Relaxed structures from a DFT study of these cases:
- tetrakis(dimethylamido)hafnium adsorbed on a full inhibitor layer of acetylacetone (enol) (bound by Hacac + OH* → C5H7O2* + H2O; 3.0 per nm²) on hydroxylated monoclinic ZrO2(-111), with 4.5 bridging OH per nm²
- the reaction O-H* + Hf(NMe2)4 → O-Hf(NMe2)3* + HNMe2 (Hf(NMe2)4 = tetrakis(dimethylamido)hafnium) at a full inhibitor layer of acetylacetone (enol) (bound by Hacac + OH* → C5H7O2* + H2O; 3.0 per nm²) on hydroxylated monoclinic ZrO2(-111), with 4.5 bridging OH per nm²
- the reaction [C5H7O2]* + Hf(NMe2)4 → NMe2* + [C5H7O2]Hf(NMe2)3* (Hf(NMe2)4 = tetrakis(dimethylamido)hafnium) at a full inhibitor layer of acetylacetone (enol) (bound by Hacac + OH* → C5H7O2* + H2O; 3.0 per nm²) on hydroxylated monoclinic ZrO2(-111), with 4.5 bridging OH per nm²
- tetrakis(dimethylamido)hafnium adsorbed on a full inhibitor layer of acetylacetone (enol) (bound by Hacac + OH* → C5H7O2* + H2O; 3.0 per nm²), less one molecule per cell, on hydroxylated monoclinic ZrO2(-111), with 4.5 bridging OH per nm²
- the reaction O-H* + Hf(NMe2)4 → O-Hf(NMe2)3* + HNMe2 (Hf(NMe2)4 = tetrakis(dimethylamido)hafnium) at a full inhibitor layer of acetylacetone (enol) (bound by Hacac + OH* → C5H7O2* + H2O; 3.0 per nm²), less one molecule per cell, on hydroxylated monoclinic ZrO2(-111), with 4.5 bridging OH per nm²
- the reaction [C5H7O2]* + Hf(NMe2)4 → NMe2* + [C5H7O2]Hf(NMe2)3* (Hf(NMe2)4 = tetrakis(dimethylamido)hafnium) at a full inhibitor layer of acetylacetone (enol) (bound by Hacac + OH* → C5H7O2* + H2O; 3.0 per nm²), less one molecule per cell, on hydroxylated monoclinic ZrO2(-111), with 4.5 bridging OH per nm²

They can include metastable forms and reference structures, such as a clean host or a free molecule. Learned potentials proposed many of the starting structures, and made any amorphous part.

A slab (C23H54HfN4O81Zr36), relaxed in r2SCAN+rVV10 with the first 45 atoms held:
199
Lattice="11.9703 0 0 -4.9808 11.1149 0 0 0 30" pbc="T T F"
H 0.136 2.003 6.001
H 6.455 5.707 6.001
H 0.808 9.414 6
H 7.439 2.711 6.131
H 1.79 6.416 6.131
H -3.862 10.115 6.135
O -0.314 2.757 6.399
O 6.005 6.461 6.4
O 0.357 10.167 6.4
O 7.946 3.331 6.665
O 2.297 7.037 6.664
O -3.355 10.739 6.665
O 10.665 0.424 7.316
O 5.014 4.129 7.315
O -0.636 7.834 7.316
O 4.149 0.677 7.63
O 8.146 0.699 7.563
Zr 9.684 2.355 7.648
O -1.501 4.382 7.631
O 2.496 4.404 7.561
Zr 4.033 6.059 7.648
O -3.155 8.109 7.562
O 4.819 8.087 7.63
Zr -1.617 9.764 7.648
Zr 3.741 2.632 8.046
Zr -1.91 6.337 8.046
Zr 4.411 10.042 8.046
Zr 6.226 0.108 8.101
Zr 0.575 3.813 8.1
Zr 6.894 7.518 8.101
O 1.751 2.014 8.175
O 8.07 5.719 8.178
O 2.42 9.424 8.178
Zr 0.501 0.4 8.405
Zr 6.821 4.106 8.405
Zr 1.17 7.811 8.405
O 5.89 2.14 8.743
O 0.24 5.845 8.743
O 6.559 9.55 8.743
O -0.659 2.231 9.026
O 5.661 5.936 9.027
O 0.01 9.641 9.027
O 8.57 3.07 9.241
O 2.919 6.775 9.241
O -2.731 10.48 9.241
O 3.804 3.019 9.978
O -1.839 6.74 9.973
O 4.456 10.404 9.988
O 6.681 0.177 10.314
O 1.03 3.899 10.314
O 7.342 7.607 10.307
O 0.241 0.315 10.542
O 6.559 4.012 10.546
O 0.92 7.738 10.545
Zr 5.554 2.032 10.842
Zr -0.089 5.741 10.847
Zr 6.224 9.444 10.841
O 4.254 0.455 11.028
O -1.402 4.171 11.014
O 4.908 7.883 11.054
Zr -0.285 2.337 11.178
Zr 6.042 6.037 11.168
Zr 0.405 9.745 11.187
Zr 8.631 3.548 11.252
Zr 2.963 7.278 11.297
Zr -2.671 10.97 11.264
O 9.731 1.721 11.408
O 4.088 5.443 11.44
O -1.54 9.149 11.456
Zr 8.418 0.132 11.58
Zr 2.775 3.872 11.558
Zr -2.869 7.569 11.552
O 8.139 5.577 11.829
O 1.794 1.869 11.857
O 2.435 9.275 11.949
O 7.297 1.972 12.091
O 1.648 5.713 12.094
O -3.996 9.41 12.079
O 4.513 2.867 12.421
O -1.113 6.618 12.415
O 5.224 10.357 12.425
O -0.223 2.792 13.193
O 6.118 6.502 13.16
O 0.494 10.316 13.247
O 9.007 3.629 13.417
O 3.302 7.354 13.528
O -2.358 11.059 13.464
O -3.195 7.461 13.648
O 8.101 0.068 13.689
O 2.464 3.779 13.653
Zr 1.544 1.77 13.995
O 6.534 3.891 14.036
Zr 7.877 5.446 13.961
Zr 7.732 2.076 14.233
O 0.896 7.594 14.245
Zr 2.123 9.217 14.197
Zr 2.069 5.761 14.309
Zr -3.568 9.467 14.254
O 0.264 0.178 14.382
Zr 4.58 3.321 14.356
Zr -1.095 7.012 14.369
Zr 5.23 10.715 14.37
O 6.419 8.891 14.597
O 0.124 5.201 14.685
Zr -1.295 3.587 14.84
Zr 5.066 7.319 14.759
O -1.548 9.041 14.82
Zr -0.559 10.975 14.844
O 5.873 1.551 14.917
O 9.766 1.572 14.927
O 4.147 5.256 14.923
O 3.349 1.758 15.061
O -2.323 5.461 15.058
O 3.969 9.224 15.132
O 0.562 2.68 15.629
O 6.883 6.292 15.626
O 0.95 9.905 15.938
O 8.231 3.325 16.003
H 7.363 6.826 16.264
O 2.304 6.435 16.362
O -3.503 9.792 16.424
H 0.499 2.236 16.478
H -0.197 7.237 16.566
H -2.029 7.359 16.561
H 5.871 4.625 16.68
H 3.238 10.792 16.723
H 5.88 2.873 16.908
O 4.919 7.45 16.904
H 10.922 0.308 17.029
O 3.872 0.085 17.122
O -1.302 3.538 17.14
C 7.771 3.805 17.093
H 6.026 9.622 17.087
H 8.64 1.358 17.157
H 1.143 4.22 17.21
C -1.117 7.235 17.177
C -4.054 10.656 17.159
C 6.291 3.813 17.282
H 6.353 1.075 17.45
H 3.553 2.903 17.44
C 2.552 5.801 17.442
C 8.249 0.41 17.529
C 6.451 10.552 17.467
C 2.992 0.882 17.63
H -1.207 6.227 17.603
C 1.623 0.638 17.691
C 4.827 6.701 17.918
C 1.449 4.946 17.968
N 6.91 0.55 18.126
C 9.984 3.899 18.136
C 8.615 4.219 18.117
H 0.587 5.586 18.145
Hf 0.42 9.712 18.092
C 3.492 2.152 18.233
C 3.742 5.862 18.173
N -1.042 8.252 18.178
H 8.924 0.049 18.299
H 1.043 1.342 18.279
H 5.998 3.959 18.319
H 6.875 6.428 18.43
H 3.73 9.128 18.377
H 6.276 10.621 18.545
H 4.484 2.002 18.65
H -3.112 8.253 18.616
H 1.713 4.445 18.896
C 5.957 6.784 18.906
H 2.822 2.528 19.002
H 8.165 4.547 19.045
H 3.775 5.283 19.086
C -2.137 8.064 19.099
N 1.827 8.556 19.083
H 7.553 2.271 19.204
H 6.124 7.831 19.168
C 3.22 8.881 19.308
C 7.023 1.331 19.368
H -0.417 3.28 19.455
C -1.296 3.922 19.479
H -2.174 7.023 19.466
H -0.964 4.938 19.712
H 3.744 8.027 19.747
H -2.291 10.927 19.664
H 6.038 1.514 19.79
H 5.777 6.208 19.812
H 1.992 6.669 20.024
H 0.347 7.344 19.964
H -2.041 8.718 19.96
H 3.365 9.716 20.02
N -0.243 10.485 19.973
H 7.587 0.744 20.091
C 1.401 7.591 20.09
H 10.002 3.607 20.277
C -1.517 11 20.422
H 3.527 0.938 20.754
H 1.6 10.111 20.948
H 1.536 7.975 21.111
C 0.585 10.429 21.164
H -1.88 10.439 21.301
H 5.623 0.298 21.665
H 0.164 9.737 21.912

A slab (C21H47HfN3O81Zr36), relaxed in r2SCAN+rVV10 with the first 45 atoms held:
189
Lattice="11.9703 0 0 -4.9808 11.1149 0 0 0 30" pbc="T T F"
H 0.136 2.003 6.001
H 6.455 5.707 6.001
H 0.808 9.414 6
H 7.439 2.711 6.131
H 1.79 6.416 6.131
H -3.862 10.115 6.135
O -0.314 2.757 6.399
O 6.005 6.461 6.4
O 0.357 10.167 6.4
O 7.946 3.331 6.665
O 2.297 7.037 6.664
O -3.355 10.739 6.665
O 10.665 0.424 7.316
O 5.014 4.129 7.315
O -0.636 7.834 7.316
O 4.149 0.677 7.63
O 8.146 0.699 7.563
Zr 9.684 2.355 7.648
O -1.501 4.382 7.631
O 2.496 4.404 7.561
Zr 4.033 6.059 7.648
O -3.155 8.109 7.562
O 4.819 8.087 7.63
Zr -1.617 9.764 7.648
Zr 3.741 2.632 8.046
Zr -1.91 6.337 8.046
Zr 4.411 10.042 8.046
Zr 6.226 0.108 8.101
Zr 0.575 3.813 8.1
Zr 6.894 7.518 8.101
O 1.751 2.014 8.175
O 8.07 5.719 8.178
O 2.42 9.424 8.178
Zr 0.501 0.4 8.405
Zr 6.821 4.106 8.405
Zr 1.17 7.811 8.405
O 5.89 2.14 8.743
O 0.24 5.845 8.743
O 6.559 9.55 8.743
O -0.659 2.231 9.026
O 5.661 5.936 9.027
O 0.01 9.641 9.027
O 8.57 3.07 9.241
O 2.919 6.775 9.241
O -2.731 10.48 9.241
O 3.805 3.028 9.978
O -1.84 6.732 9.978
O 4.464 10.414 9.983
O 6.682 0.184 10.311
O 1.03 3.899 10.314
O 7.346 7.606 10.309
O 0.242 0.316 10.545
O 6.561 4.017 10.545
O 0.917 7.73 10.544
Zr 5.553 2.035 10.842
Zr -0.087 5.739 10.848
Zr 6.226 9.443 10.841
O 4.246 0.463 11.004
O -1.402 4.171 11.018
O 4.911 7.876 11.039
Zr -0.283 2.339 11.19
Zr 6.044 6.041 11.176
Zr 0.401 9.743 11.168
Zr 8.63 3.557 11.253
Zr 2.969 7.27 11.292
Zr -2.672 10.973 11.258
O 9.736 1.725 11.425
O 4.095 5.437 11.447
O -1.546 9.149 11.444
Zr 8.42 0.138 11.569
Zr 2.774 3.869 11.559
Zr -2.867 7.568 11.556
O 8.131 5.578 11.843
O 1.795 1.873 11.86
O 2.445 9.27 11.919
O 7.303 1.989 12.085
O 1.649 5.705 12.094
O -3.992 9.406 12.08
O 4.51 2.865 12.426
O -1.107 6.614 12.43
O 5.205 10.32 12.422
O -0.216 2.813 13.208
O 6.126 6.538 13.18
O 0.48 10.312 13.188
O 9.009 3.655 13.435
O 3.31 7.336 13.512
O -2.325 11.071 13.458
O -3.194 7.466 13.649
O 8.098 0.074 13.668
O 2.469 3.778 13.663
Zr 1.542 1.772 14.002
Zr 7.876 5.466 13.988
O 6.538 3.906 14.061
Zr 2.146 9.217 14.13
O 0.248 0.169 14.212
Zr 7.734 2.084 14.222
Zr -3.57 9.475 14.243
Zr 2.075 5.764 14.307
O 0.908 7.585 14.264
Zr 4.576 3.325 14.362
Zr -1.08 7.006 14.379
Zr 5.232 10.722 14.362
O 0.135 5.187 14.72
O 6.466 8.907 14.708
O 5.843 1.554 14.826
Zr 5.069 7.325 14.792
O -1.544 9.017 14.848
Zr -0.564 11.007 14.784
O 9.757 1.568 14.904
Zr -1.305 3.587 14.863
O 4.147 5.267 14.938
O 3.327 1.776 15.11
O -2.327 5.501 15.108
O 3.985 9.201 15.074
O 0.469 2.529 15.638
O 6.841 6.255 15.666
O 1.014 9.966 15.768
O 8.28 3.293 16.022
H 7.31 6.742 16.348
O -3.313 10.168 16.322
O 2.357 6.431 16.382
H 0.618 2.571 16.583
H 5.903 4.454 16.727
H 7.551 0.676 16.76
H -1.275 7.918 16.756
H 11.23 0.547 16.888
H 4.112 10.95 16.92
H 5.956 2.692 16.993
H 2.27 3.738 16.988
H -0.378 6.366 16.969
O 4.933 7.558 16.959
O 4.117 0.06 17.135
O -1.234 3.666 17.131
C 7.818 3.682 17.145
H 6.269 9.89 17.146
C -3.806 10.876 17.239
C 6.341 3.655 17.339
H 0.825 4.647 17.392
C 2.663 5.755 17.414
C 8.258 0.262 17.488
C -0.818 7.236 17.486
C 6.69 10.842 17.476
C 1.87 4.509 17.661
C 3.345 0.785 17.904
Hf 0.726 9.866 17.865
C 1.975 0.63 18.008
C 4.786 6.901 18.029
H 8.656 1.099 18.086
H 3.902 2.806 18.103
H -1.649 6.846 18.098
C 10.044 3.909 18.162
C 8.652 4.063 18.194
C 3.714 6.046 18.293
N 0.138 7.965 18.284
N 2.635 10.378 18.302
H 6.059 3.818 18.377
H 6.426 11.032 18.517
H 1.471 1.248 18.742
C 3.986 1.882 18.682
H 1.96 4.145 18.684
H 6.755 6.43 18.669
H 5.035 1.677 18.86
H 4.395 9.404 18.907
C 5.9 7.009 19.037
H 8.191 4.301 19.142
H 6.227 8.046 19.119
H 3.756 5.47 19.208
H 1.022 6.348 19.337
C 3.506 9.885 19.336
H -0.417 4.745 19.425
C -1.175 3.963 19.465
C 0.469 7.281 19.511
H 3.48 2.042 19.635
H -0.651 3.013 19.601
H -1.612 9.298 19.779
N 0.165 10.424 19.832
H 5.623 6.63 20.02
H 2.993 9.151 19.961
H 3.86 10.697 19.995
H -0.439 7.027 20.082
H 1.09 7.916 20.145
H 6.734 0.597 20.296
H -1.827 4.137 20.318
C -1.061 9.964 20.448
H -1.735 10.797 20.717
C 5.839 0.174 20.755
H 5.208 1.013 21.102
H -0.865 9.413 21.384
H 1.168 10.749 21.667

A slab (C15H30O81Zr36), relaxed in r2SCAN+rVV10 with the first 45 atoms held:
162
Lattice="11.9703 0 0 -4.9808 11.1149 0 0 0 27.5" pbc="T T F"
H 0.136 2.003 6.001
H 6.455 5.707 6.001
H 0.808 9.414 6
H 7.439 2.711 6.131
H 1.79 6.416 6.131
H -3.862 10.115 6.135
O -0.314 2.757 6.399
O 6.005 6.461 6.4
O 0.357 10.167 6.4
O 7.946 3.331 6.665
O 2.297 7.037 6.664
O -3.355 10.739 6.665
O 10.665 0.424 7.316
O 5.014 4.129 7.315
O -0.636 7.834 7.316
O 4.149 0.677 7.63
O 8.146 0.699 7.563
Zr 9.684 2.355 7.648
O -1.501 4.382 7.631
O 2.496 4.404 7.561
Zr 4.033 6.059 7.648
O -3.155 8.109 7.562
O 4.819 8.087 7.63
Zr -1.617 9.764 7.647
Zr 3.741 2.632 8.046
Zr -1.91 6.337 8.046
Zr 4.411 10.042 8.046
Zr 6.226 0.108 8.101
Zr 0.575 3.813 8.1
Zr 6.894 7.518 8.101
O 1.751 2.014 8.175
O 8.07 5.719 8.178
O 2.42 9.424 8.178
Zr 0.501 0.4 8.405
Zr 6.821 4.106 8.405
Zr 1.17 7.811 8.405
O 5.89 2.14 8.743
O 0.24 5.845 8.743
O 6.559 9.55 8.743
O -0.659 2.231 9.026
O 5.661 5.936 9.027
O 0.01 9.641 9.027
O 8.57 3.07 9.241
O 2.919 6.775 9.241
O -2.731 10.48 9.241
O 3.806 3.014 9.98
O -1.849 6.717 9.977
O 4.47 10.434 9.98
O 6.679 0.192 10.314
O 1.028 3.897 10.308
O 7.346 7.597 10.315
O 0.242 0.316 10.542
O 6.564 4.021 10.545
O 0.912 7.726 10.545
Zr 5.565 2.034 10.848
Zr -0.094 5.737 10.84
Zr 6.222 9.448 10.844
O 4.25 0.466 11.035
O -1.408 4.165 11.027
O 4.918 7.874 11.025
Zr -0.274 2.336 11.169
Zr 6.042 6.043 11.187
Zr 0.393 9.748 11.192
Zr 8.622 3.547 11.27
Zr 2.976 7.268 11.259
Zr -2.671 10.964 11.257
O 9.749 1.73 11.437
O 4.093 5.444 11.426
O -1.558 9.136 11.429
Zr 8.422 0.163 11.566
Zr 2.783 3.864 11.553
Zr -2.876 7.562 11.555
O 1.809 1.867 11.852
O 8.109 5.559 11.883
O 2.469 9.284 11.867
O 7.301 1.996 12.098
O 1.66 5.698 12.078
O -3.999 9.408 12.081
O 4.557 2.933 12.428
O -1.131 6.586 12.415
O 5.186 10.3 12.423
O -0.189 2.85 13.181
O 6.103 6.517 13.221
O 0.456 10.228 13.21
O 8.964 3.621 13.498
O 3.354 7.36 13.464
O -2.306 11.052 13.462
O 2.461 3.767 13.645
O -3.198 7.479 13.639
O 8.112 0.068 13.672
Zr 1.547 1.762 13.99
Zr 7.854 5.469 14.03
Zr 2.205 9.171 14.011
O 0.222 0.199 14.112
O 0.895 7.585 14.077
Zr 2.085 5.775 14.239
Zr -3.587 9.472 14.249
Zr 7.724 2.048 14.332
O 6.584 3.862 14.335
Zr 4.573 3.299 14.377
Zr -1.08 7.029 14.352
Zr 5.238 10.727 14.363
O 5.763 1.471 14.692
O 6.463 8.94 14.747
Zr -1.237 3.616 14.795
O 0.187 5.223 14.788
Zr -0.626 11.003 14.846
O 9.792 1.583 14.933
O 4.107 5.268 14.927
Zr 5.032 7.301 14.86
O -1.55 8.96 14.918
O 3.302 1.797 15.107
O -2.313 5.487 15.051
O 3.981 9.201 15.123
O 0.499 2.539 15.684
O 6.831 6.331 15.663
O 1.098 9.901 15.663
O 2.469 6.815 16.132
O -3.154 10.499 16.135
H 0.995 2.985 16.374
O 7.895 2.483 16.472
H 6.933 6.216 16.609
H 1.383 10.029 16.569
H 11.377 0.623 16.81
O -1.549 3.808 16.939
H 0.046 7.971 16.872
O 4.31 0.185 17.087
O 4.971 7.503 17.097
H 6.499 9.977 17.117
H 0.168 6.219 17.162
C 2.018 7.292 17.22
H 3.166 10.9 17.237
C -3.623 11.044 17.184
C 6.871 10.959 17.424
H 6.583 0.577 17.514
C 8.283 1.869 17.512
C 0.542 7.198 17.477
C 7.628 0.557 17.824
C 3.581 0.705 17.981
C 2.182 0.608 18.081
C 10.3 3.232 18.055
C 4.271 7.92 18.06
C 2.865 7.889 18.155
C 9.304 2.303 18.369
H 11.589 0.041 18.462
H 0.29 7.38 18.52
H 0.359 3.268 18.703
H 7.715 0.284 18.876
H 1.718 1.06 18.948
H 5.349 1.472 18.949
H 3.936 2.537 19.031
C 4.271 1.497 19.069
C -0.623 3.56 19.087
H 2.425 8.267 19.069
H 6.092 8.413 19.081
H -0.598 4.642 19.235
H 9.4 1.784 19.314
C 5.019 8.47 19.252
H 4.735 9.512 19.425
H -0.799 3.066 20.041
H 4.004 1.11 20.055
H 4.761 7.911 20.155

A slab (C23H54HfN4O81Zr36), relaxed in r2SCAN+rVV10 with the first 45 atoms held:
199
Lattice="11.9703 0 0 -4.9808 11.1149 0 0 0 30" pbc="T T F"
H 0.136 2.003 6.001
H 6.455 5.707 6.001
H 0.808 9.414 6
H 7.439 2.711 6.131
H 1.79 6.416 6.131
H -3.862 10.115 6.135
O -0.314 2.757 6.399
O 6.005 6.461 6.4
O 0.357 10.167 6.4
O 7.946 3.331 6.665
O 2.297 7.037 6.664
O -3.355 10.739 6.665
O 10.665 0.424 7.316
O 5.014 4.129 7.315
O -0.636 7.834 7.316
O 4.149 0.677 7.63
O 8.146 0.699 7.563
Zr 9.684 2.355 7.648
O -1.501 4.382 7.631
O 2.496 4.404 7.561
Zr 4.033 6.059 7.648
O -3.155 8.109 7.562
O 4.819 8.087 7.63
Zr -1.617 9.764 7.648
Zr 3.741 2.632 8.046
Zr -1.91 6.337 8.046
Zr 4.411 10.042 8.046
Zr 6.226 0.108 8.101
Zr 0.575 3.813 8.1
Zr 6.894 7.518 8.101
O 1.751 2.014 8.175
O 8.07 5.719 8.178
O 2.42 9.424 8.178
Zr 0.501 0.4 8.405
Zr 6.821 4.106 8.405
Zr 1.17 7.811 8.405
O 5.89 2.14 8.743
O 0.24 5.845 8.743
O 6.559 9.55 8.743
O -0.659 2.231 9.026
O 5.661 5.936 9.027
O 0.01 9.641 9.027
O 8.57 3.07 9.241
O 2.919 6.775 9.241
O -2.731 10.48 9.241
O 3.807 3.022 9.996
O -1.842 6.715 9.974
O 4.473 10.449 9.973
O 6.674 0.212 10.322
O 1.041 3.895 10.321
O 7.346 7.597 10.306
O 0.245 0.322 10.543
O 6.567 4.023 10.549
O 0.91 7.72 10.546
Zr -0.08 5.726 10.836
Zr 6.215 9.45 10.837
Zr 5.541 2.059 10.889
O 4.241 0.468 11.014
O -1.407 4.166 11.013
O 4.913 7.879 10.997
Zr -0.262 2.342 11.174
Zr 6.04 6.045 11.178
Zr 0.388 9.755 11.173
Zr 8.629 3.553 11.271
Zr 2.977 7.272 11.252
Zr -2.672 10.973 11.252
O 9.751 1.735 11.449
O 4.098 5.45 11.431
O -1.556 9.135 11.43
Zr -2.874 7.557 11.537
Zr 8.416 0.172 11.553
Zr 2.823 3.844 11.612
O 2.453 9.3 11.843
O 1.817 1.873 11.867
O 8.108 5.565 11.876
O 7.3 2.011 12.13
O 1.67 5.685 12.09
O -4.003 9.401 12.06
O -1.138 6.568 12.407
O 5.16 10.279 12.415
O 4.568 2.921 12.504
O -0.186 2.878 13.178
O 6.114 6.558 13.198
O 0.449 10.273 13.194
O 3.342 7.396 13.423
O -2.306 11.032 13.428
O 8.965 3.645 13.492
O -3.2 7.486 13.628
O 8.114 0.084 13.655
O 2.465 3.759 13.723
O 0.18 0.232 13.978
Zr 1.564 1.746 14.002
Zr 7.843 5.492 14.015
O 0.884 7.605 14.049
Zr 2.217 9.184 13.985
Zr 2.086 5.797 14.211
Zr -3.601 9.486 14.189
Zr 7.69 2.061 14.314
Zr -1.08 7.03 14.333
Zr 5.233 10.77 14.34
O 6.594 3.878 14.355
Zr 4.586 3.327 14.579
O 5.805 1.461 14.802
Zr -1.238 3.634 14.775
O 0.19 5.246 14.797
O 4.119 5.36 14.841
Zr 5.02 7.329 14.83
O 6.49 8.989 14.771
Zr -0.631 10.939 14.824
O -1.56 8.954 14.905
O 9.704 1.628 14.994
O -2.326 5.505 15.047
O 3.329 1.716 15.089
O 4.006 9.226 15.065
O 1.16 9.95 15.617
O 0.49 2.518 15.673
O 6.763 6.31 15.668
O -3.146 10.703 15.982
O 2.53 6.946 16.052
H 0.967 3.035 16.327
H 7.084 6.647 16.507
H 1.096 9.697 16.541
H 11.535 0.631 16.734
H 2.725 4.022 16.746
H 3.44 10.925 16.696
O 7.77 2.635 16.836
O -1.475 3.815 16.921
H -0.006 7.812 17.002
H 6.357 9.977 16.96
N 4.755 3.453 17.078
H 8.668 5.39 17.089
H 0.338 6.075 17.065
O 5.003 7.687 17.081
C 2.066 7.336 17.173
O -0.702 10.368 17.25
C -3.627 10.699 17.171
H 5.304 1.432 17.289
H 3.567 1.699 17.312
H 3.781 5.313 17.321
C 6.868 10.877 17.323
H 6.908 0.3 17.422
C 3.572 4.253 17.422
C 7.986 0.359 17.539
C 8.462 1.769 17.527
C 0.624 7.046 17.478
C 4.525 2.118 17.626
C 10.554 3.07 17.945
H 8.384 6.928 17.962
C 4.27 8.113 18.016
C 8.628 5.851 18.071
C 2.866 7.996 18.101
C 9.636 2.064 18.225
C -1.461 10.172 18.232
C -2.838 10.483 18.288
H 3.228 4.043 18.442
H 3.309 10.958 18.445
H 6.596 11.039 18.363
H 0.599 2.599 18.47
H -2.313 5.82 18.467
H 0.42 7.075 18.547
Hf 6.428 3.602 18.575
H 4.486 2.124 18.737
C -0.219 3.225 18.846
H 0.122 4.261 18.833
H 9.912 1.363 19.003
N 7.704 5.184 18.96
H 2.403 8.319 19.025
H 4.889 9.847 19.094
H 6.022 8.495 19.191
C 4.966 8.761 19.187
H -3.333 10.398 19.247
H 5.677 0.456 19.339
H 5.24 6.23 19.264
H 0.192 9.394 19.373
C -0.884 9.516 19.465
H -1.35 8.534 19.595
N 6.954 2.041 19.837
H -0.43 2.915 19.87
H 3.632 5.791 19.864
N 5.133 4.296 20.024
C 4.714 5.674 20.039
C 6.367 0.76 20.121
H 4.505 8.479 20.133
H 2.153 11.087 20.213
C 7.84 5.776 20.277
H 7.629 6.859 20.255
H -1.114 10.099 20.359
H 8.462 3.281 20.635
H 8.873 5.668 20.649
C 7.899 2.381 20.884
H 3.363 3.567 20.928
H 8.627 1.568 21.035
H 7.168 5.312 20.997
H 4.936 6.15 21.009
H 5.82 0.757 21.079
H 4.793 2.538 21.117
C 4.458 3.572 21.072
H 7.392 2.546 21.847
H 4.638 4.032 22.058
